Relaxed crystal structures

RhVS4 (P-3m1), relaxed in r2SCAN+rVV10:
{"group": "P-3m1", "cell": {"a": 3.338, "c": 12.419}, "sites": [["Rh", "1a", 0, 0, 0], ["V", "1b", 0, 0, 0.5], ["S", "2d", "1/3", "2/3", 0.1081], ["S", "2d", "1/3", "2/3", 0.3881]]}

RhVS4 (Pnma), relaxed in r2SCAN+rVV10:
{"group": "Pnma", "cell": {"a": 19.568, "b": 3.575, "c": 5.703}, "sites": [["V", "4c", 0.0627, 0.25, 0.5616], ["Rh", "4c", 0.3039, 0.25, 0.5296], ["S", "4c", 0.3561, 0.25, 0.9173], ["S", "4c", 0.1236, 0.25, 0.9301], ["S", "4c", 0.2673, 0.25, 0.1453], ["S", "4c", 0.9942, 0.25, 0.241]]}

RhVS4 (C2/m), relaxed in r2SCAN+rVV10:
{"group": "C2/m", "cell": {"a": 10.812, "b": 7.116, "c": 6.225, "beta": 90.77}, "sites": [["Rh", "4g", 0, 0.2433, 0], ["V", "4i", 0.187, 0, 0.1629], ["S", "4i", 0.1139, 0, 0.8328], ["S", "4i", 0.39, 0, 0.1579], ["S", "8j", 0.1296, 0.2503, 0.3165]]}

RhVS4 (P2/c), relaxed in r2SCAN+rVV10:
{"group": "P2/c", "cell": {"a": 5.883, "b": 6.6, "c": 5.645, "beta": 91.47}, "sites": [["V", "2e", 0, 0.1867, 0.25], ["Rh", "2e", 0, 0.6269, 0.25], ["S", "4g", 0.2185, 0.1097, 0.5876], ["S", "4g", 0.2547, 0.6147, 0.5844]]}

RhVS4 (P21/m), relaxed in r2SCAN+rVV10:
{"group": "P2_1/m", "cell": {"a": 10.134, "b": 6.955, "c": 5.822, "beta": 100.27}, "sites": [["Rh", "2e", -0.0006, 0.25, -0.0057], ["Rh", "2e", 0.4796, 0.25, 0.5152], ["V", "4f", 0.2481, 0.0258, 0.602], ["S", "2e", 0.0863, 0.25, 0.4052], ["S", "2e", 0.0933, 0.75, 0.4173], ["S", "4f", 0.1404, -0.0014, 0.9278], ["S", "4f", 0.3658, -0.0092, 0.3013], ["S", "2e", 0.3711, 0.25, 0.8346], ["S", "2e", 0.3754, 0.75, 0.7622]]}

RhVS4 (P21/c), relaxed in r2SCAN+rVV10:
{"group": "P2_1/c", "cell": {"a": 5.591, "b": 5.702, "c": 13.352, "beta": 99.99}, "sites": [["Rh", "4e", 0.7521, 0.5064, 0.747], ["V", "4e", 0.9727, 0.2497, 0.9696], ["S", "4e", 0.6648, 0.1211, 0.7953], ["S", "4e", 0.1547, 0.3947, 0.7918], ["S", "4e", 0.2365, 0.955, 0.9317], ["S", "4e", 0.7226, 0.5699, 0.923]]}

RhVS4 (Pca21), relaxed in r2SCAN+rVV10:
{"group": "Pca2_1", "cell": {"a": 5.616, "b": 12.369, "c": 5.705}, "sites": [["Rh", "4a", 0.0035, 0.1142, 0], ["V", "4a", 0.7488, 0.4258, 0.3216], ["S", "4a", 0.6067, 0.0687, 0.8966], ["S", "4a", 0.1065, 0.1657, 0.6123], ["S", "4a", 0.5704, 0.3033, 0.5682], ["S", "4a", 0.0906, 0.432, 0.5693]]}

RhVS4 (P1), relaxed in r2SCAN+rVV10:
{"group": "P1", "cell": {"a": 5.685, "b": 5.664, "c": 40.235, "alpha": 87.7, "beta": 90.54, "gamma": 89.45}, "sites": [["Rh", "1a", 0.99, 0.003, 0.003], ["Rh", "1a", 0.5017, 0.4937, 0.0019], ["Rh", "1a", 0.4926, 0.9791, 0.0719], ["Rh", "1a", -0.0086, 0.9627, 0.142], ["Rh", "1a", 0.4915, 0.4635, 0.1421], ["Rh", "1a", 0.4924, 0.9473, 0.2124], ["Rh", "1a", -0.0065, 0.9318, 0.2829], ["Rh", "1a", 0.4933, 0.4309, 0.2828], ["Rh", "1a", 0.4924, 0.9153, 0.353], ["Rh", "1a", -0.0051, 0.8914, 0.4219], ["Rh", "1a", 0.4831, 0.4006, 0.4229], ["Rh", "1a", 0.7013, 0.0114, 0.4865], ["Rh", "1a", 0.2837, 0.8828, 0.9384], ["V", "1a", 0.2682, 1.0033, 0.521], ["V", "1a", 0.2151, 0.507, 0.5221], ["V", "1a", 0.7093, 0.9955, 0.5705], ["V", "1a", 0.2486, 0.9799, 0.6081], ["V", "1a", 0.7171, 0.9772, 0.6469], ["V", "1a", 0.2602, 0.9574, 0.6929], ["V", "1a", 0.2231, 0.4576, 0.6931], ["V", "1a", 0.7203, 0.9499, 0.7378], ["V", "1a", 0.2615, 0.9246, 0.78], ["V", "1a", 0.7329, 0.9211, 0.8141], ["V", "1a", 0.2787, 0.8992, 0.8557], ["V", "1a", 0.7175, 0.8903, 0.9038], ["V", "1a", 0.7694, 0.3875, 0.9025], ["S", "1a", 0.1115, 0.6264, 0.9838], ["S", "1a", 0.3795, 0.1097, 0.9867], ["S", "1a", 0.6057, 0.8807, 0.0169], ["S", "1a", 0.8814, 0.3769, 0.0188], ["S", "1a", 0.3859, 0.3801, 0.0563], ["S", "1a", 0.0985, 0.8775, 0.0573], ["S", "1a", 0.5978, 0.5797, 0.0869], ["S", "1a", 0.8829, 0.0849, 0.0865], ["S", "1a", 0.0953, 0.5738, 0.1271], ["S", "1a", 0.3793, 0.0781, 0.1262], ["S", "1a", 0.6035, 0.8478, 0.1576], ["S", "1a", 0.8881, 0.3524, 0.157], ["S", "1a", 0.3865, 0.3466, 0.1973], ["S", "1a", 0.1002, 0.8446, 0.1979], ["S", "1a", 0.5983, 0.548, 0.2276], ["S", "1a", 0.8846, 0.0499, 0.227], ["S", "1a", 0.0968, 0.5421, 0.2679], ["S", "1a", 0.3813, 0.0467, 0.2673], ["S", "1a", 0.6056, 0.8164, 0.2987], ["S", "1a", 0.8896, 0.3207, 0.2978], ["S", "1a", 0.3871, 0.3148, 0.338], ["S", "1a", 0.1021, 0.8095, 0.3384], ["S", "1a", 0.5992, 0.5143, 0.3686], ["S", "1a", 0.8865, 0.017, 0.3675], ["S", "1a", 0.1038, 0.5178, 0.406], ["S", "1a", 0.3792, 0.0136, 0.408], ["S", "1a", 0.6055, 0.7844, 0.4381], ["S", "1a", 0.8727, 0.2672, 0.4412], ["S", "1a", 0.3901, 0.2857, 0.4801], ["S", "1a", 0.0581, 0.7923, 0.4808], ["S", "1a", 0.5686, 0.7364, 0.5279], ["S", "1a", 0.8967, 0.2315, 0.5258], ["S", "1a", 0.3912, 0.2506, 0.5654], ["S", "1a", 0.0688, 0.764, 0.5645], ["S", "1a", 0.5663, 0.7197, 0.609], ["S", "1a", 0.8986, 0.2273, 0.6086], ["S", "1a", 0.3938, 0.2305, 0.65], ["S", "1a", 0.0699, 0.731, 0.6503], ["S", "1a", 0.5812, 0.7095, 0.6928], ["S", "1a", 0.8974, 0.1901, 0.6927], ["S", "1a", 0.3978, 0.2022, 0.7357], ["S", "1a", 0.0772, 0.7107, 0.7352], ["S", "1a", 0.5793, 0.6685, 0.7765], ["S", "1a", 0.9116, 0.1769, 0.7769], ["S", "1a", 0.416, 0.1799, 0.8171], ["S", "1a", 0.082, 0.6713, 0.8172], ["S", "1a", 0.5947, 0.6461, 0.8594], ["S", "1a", 0.914, 0.1273, 0.8604], ["S", "1a", 0.4162, 0.1593, 0.8972], ["S", "1a", 0.0883, 0.6608, 0.8994], ["S", "1a", 0.5944, 0.6081, 0.9448], ["S", "1a", 0.9267, 0.1026, 0.944]]}

RhVS4 (P-1), relaxed in r2SCAN+rVV10:
{"group": "P-1", "cell": {"a": 5.689, "b": 5.659, "c": 18.878, "alpha": 94.71, "beta": 88.63, "gamma": 89.58}, "sites": [["Rh", "1a", 0, 0, 0], ["Rh", "1e", 0.5, 0.5, 0], ["Rh", "2i", 0.4917, 0.0377, 0.1485], ["Rh", "2i", 0.7448, 0.4613, 0.2761], ["V", "2i", 0.287, 0.4661, 0.3568], ["V", "2i", 0.2424, 0.9581, 0.3603], ["V", "2i", 0.7334, 0.4916, 0.4609], ["S", "2i", 0.6082, 0.8976, 0.033], ["S", "2i", 0.8918, 0.4012, 0.0318], ["S", "2i", 0.3883, 0.4253, 0.1198], ["S", "2i", 0.104, 0.9418, 0.1188], ["S", "2i", 0.6192, 0.6476, 0.1758], ["S", "2i", 0.8694, 0.1131, 0.1926], ["S", "2i", 0.4193, 0.177, 0.2694], ["S", "2i", 0.0978, 0.6788, 0.2734], ["S", "2i", 0.5986, 0.7274, 0.3672], ["S", "2i", 0.923, 0.2492, 0.3648], ["S", "2i", 0.4216, 0.224, 0.4522], ["S", "2i", 0.0895, 0.7262, 0.4517]]}

RhVS4 (P2/m), relaxed in r2SCAN+rVV10:
{"group": "P2/m", "cell": {"a": 68.809, "b": 3.442, "c": 5.677, "beta": 86.25}, "sites": [["Rh", "1a", 0, 0, 0], ["Rh", "2n", 0.0335, 0.5, 0.4804], ["Rh", "2m", 0.0687, 0, 0.9253], ["Rh", "2n", 0.113, 0.5, 0.046], ["Rh", "2m", 0.1481, 0, 0.491], ["Rh", "2n", 0.18, 0.5, -0.0347], ["Rh", "2m", 0.2149, 0, 0.4681], ["V", "2n", 0.2605, 0.5, 0.2926], ["V", "2m", 0.2995, 0, 0.2291], ["V", "2n", 0.3391, 0.5, 0.1717], ["V", "2m", 0.3793, 0, 1.1264], ["V", "2n", 0.4196, 0.5, 1.083], ["V", "2m", 0.4598, 0, 1.0413], ["V", "1e", 0.5, 0.5, 1], ["S", "2m", 0.0125, 0, 0.3753], ["S", "2n", 0.0222, 0.5, 0.8725], ["S", "2n", 0.0487, 0.5, 0.0839], ["S", "2m", 0.0552, 0, 0.5593], ["S", "2m", 0.0927, 0, 0.209], ["S", "2n", 0.0891, 0.5, 0.761], ["S", "2m", 0.1332, 0, 0.8898], ["S", "2n", 0.1263, 0.5, 0.4129], ["S", "2m", 0.1589, 0, 0.0995], ["S", "2n", 0.1692, 0.5, 0.5899], ["S", "2n", 0.1949, 0.5, 0.3377], ["S", "2m", 0.2018, 0, 0.8551], ["S", "2m", 0.24, 0, 0.1507], ["S", "2n", 0.2343, 0.5, 0.6107], ["S", "2n", 0.2834, 0.5, -0.0001], ["S", "2m", 0.2732, 0, 0.5237], ["S", "2m", 0.3246, 0, 0.9432], ["S", "2n", 0.3128, 0.5, 0.4548], ["S", "2n", 0.3653, 0.5, 0.8949], ["S", "2m", 0.3527, 0, 0.4025], ["S", "2m", 0.4057, 0, 0.8512], ["S", "2n", 0.3928, 0.5, 0.3578], ["S", "2n", 0.4461, 0.5, 0.8087], ["S", "2m", 0.4331, 0, 1.3157], ["S", "2n", 0.4733, 0.5, 0.2743], ["S", "2m", 0.4864, 0, 0.7671]]}

RhVS4 (P41), relaxed in r2SCAN+rVV10:
{"group": "P4_1", "cell": {"a": 6.666, "c": 9.488}, "sites": [["Rh", "4a", -0.0014, 0.2686, 0], ["V", "4a", 0.5574, 0.255, 0.0328], ["S", "4a", 0.265, 1.0308, -0.002], ["S", "4a", 0.2621, 0.5004, 0.0134], ["S", "4a", 0.7627, 1.0004, 1.0002], ["S", "4a", 0.7509, 0.5238, 1.0147]]}

RhVS4 (P4122), relaxed in r2SCAN+rVV10:
{"group": "P4_122", "cell": {"a": 6.906, "c": 9.053}, "sites": [["Rh", "4a", 0, 0.2798, 0], ["V", "4b", 0.5, 0.2095, 0], ["S", "8d", 0.2406, 1.0198, 0.0091], ["S", "8d", 0.2642, 0.4906, 0.0022]]}

RhVS4 (Ima2), relaxed in r2SCAN+rVV10:
{"group": "Ima2", "cell": {"a": 6.952, "b": 9.303, "c": 6.524}, "sites": [["Rh", "4a", 0, 0, 0.25], ["V", "4b", 0.25, 0.7813, 0.0612], ["S", "8c", 0.0056, 0.747, 0.2741], ["S", "4b", 0.25, 0.013, -0.0013], ["S", "4b", 0.25, 0.5144, -0.0049]]}

RhVS4 (Pc), relaxed in r2SCAN+rVV10:
{"group": "Pc", "cell": {"a": 5.711, "b": 6.565, "c": 5.794, "beta": 91.16}, "sites": [["V", "2a", 0.02, 0.1687, 0.28], ["Rh", "2a", 0.0214, 0.6229, 0.2169], ["S", "2a", 0.2709, 0.125, 0.5742], ["S", "2a", 0.8047, 0.117, 0.9031], ["S", "2a", 0.2553, 0.6343, 0.555], ["S", "2a", 0.7579, 0.6116, 0.8961]]}

RhVS4 (Pnma), relaxed in r2SCAN+rVV10:
{"group": "Pnma", "cell": {"a": 19.935, "b": 3.47, "c": 5.878}, "sites": [["Rh", "4c", 0.0713, 0.25, 0.607], ["V", "4c", 0.3126, 0.25, 0.5865], ["S", "4c", 0.3566, 0.25, 0.9781], ["S", "4c", 0.118, 0.25, 0.973], ["S", "4c", 0.2684, 0.25, 0.1996], ["S", "4c", 0.0019, 0.25, 0.2824]]}

RhVS4 (P21/c), relaxed in r2SCAN+rVV10:
{"group": "P2_1/c", "cell": {"a": 7.048, "b": 5.79, "c": 19.764, "beta": 90.55}, "sites": [["V", "4e", 0.1131, 0.6089, 0.0609], ["Rh", "4e", 0.6167, 0.5988, 0.0742], ["V", "4e", 0.126, 0.5754, 0.3122], ["Rh", "4e", 0.6238, 0.5767, 0.3065], ["S", "4e", 0.1331, 0.9653, 0.3554], ["S", "4e", 0.628, 0.9641, 0.3564], ["S", "4e", 0.1241, 0.9577, 0.1216], ["S", "4e", 0.6216, 0.9682, 0.1207], ["S", "4e", 0.1261, 0.1883, 0.2668], ["S", "4e", 0.6251, 0.1918, 0.2674], ["S", "4e", 0.1476, 0.2598, 1.002], ["S", "4e", 0.62, 0.2723, 1.0034]]}

RhVS4 (C2221), relaxed in r2SCAN+rVV10:
{"group": "C222_1", "cell": {"a": 9.594, "b": 9.283, "c": 9.631}, "sites": [["V", "8c", 0.394, 0.8396, 0.1418], ["Rh", "8c", 0.6315, 0.6356, 0.1255], ["S", "8c", 0.3813, 0.6063, 0.1273], ["S", "8c", 0.6273, 0.8879, 0.127], ["S", "8c", 0.1444, 0.8773, 0.1177], ["S", "8c", 0.3724, 0.1165, 0.105]]}

RhVS4 (P41), relaxed in HSE06+D3:
{"group": "P4_1", "cell": {"a": 6.533, "c": 9.288}, "sites": [["Rh", "4a", 0.9988, 0.2704, 0], ["V", "4a", 0.5581, 0.2591, 0.0336], ["S", "4a", 0.2658, 0.0295, 1.0003], ["S", "4a", 0.2644, 0.5051, 0.0154], ["S", "4a", 0.7609, 0.0006, -0.003], ["S", "4a", 0.7507, 0.5303, 0.0141]]}

RhVS4 (Pnma), relaxed in HSE06+D3:
{"group": "Pnma", "cell": {"a": 19.234, "b": 3.54, "c": 5.607}, "sites": [["V", "4c", 0.0618, 0.25, 0.5579], ["Rh", "4c", 0.3039, 0.25, 0.5276], ["S", "4c", 0.3555, 0.25, 0.9136], ["S", "4c", 0.1232, 0.25, 0.9312], ["S", "4c", 0.2681, 0.25, 0.1405], ["S", "4c", 0.9929, 0.25, 0.2352]]}

RhVS4 (Cm), relaxed in r2SCAN+rVV10:
{"group": "Cm", "cell": {"a": 12.346, "b": 3.332, "c": 5.613, "beta": 113.72}, "sites": [["Rh", "2a", 0, 0, 0], ["V", "2a", 0.4937, 0, 0.5796], ["S", "2a", 0.1044, 0, 0.459], ["S", "2a", 0.392, 0, 0.0988], ["S", "2a", 0.6344, 0, 0.9733], ["S", "2a", 0.861, 0, 0.5651]]}
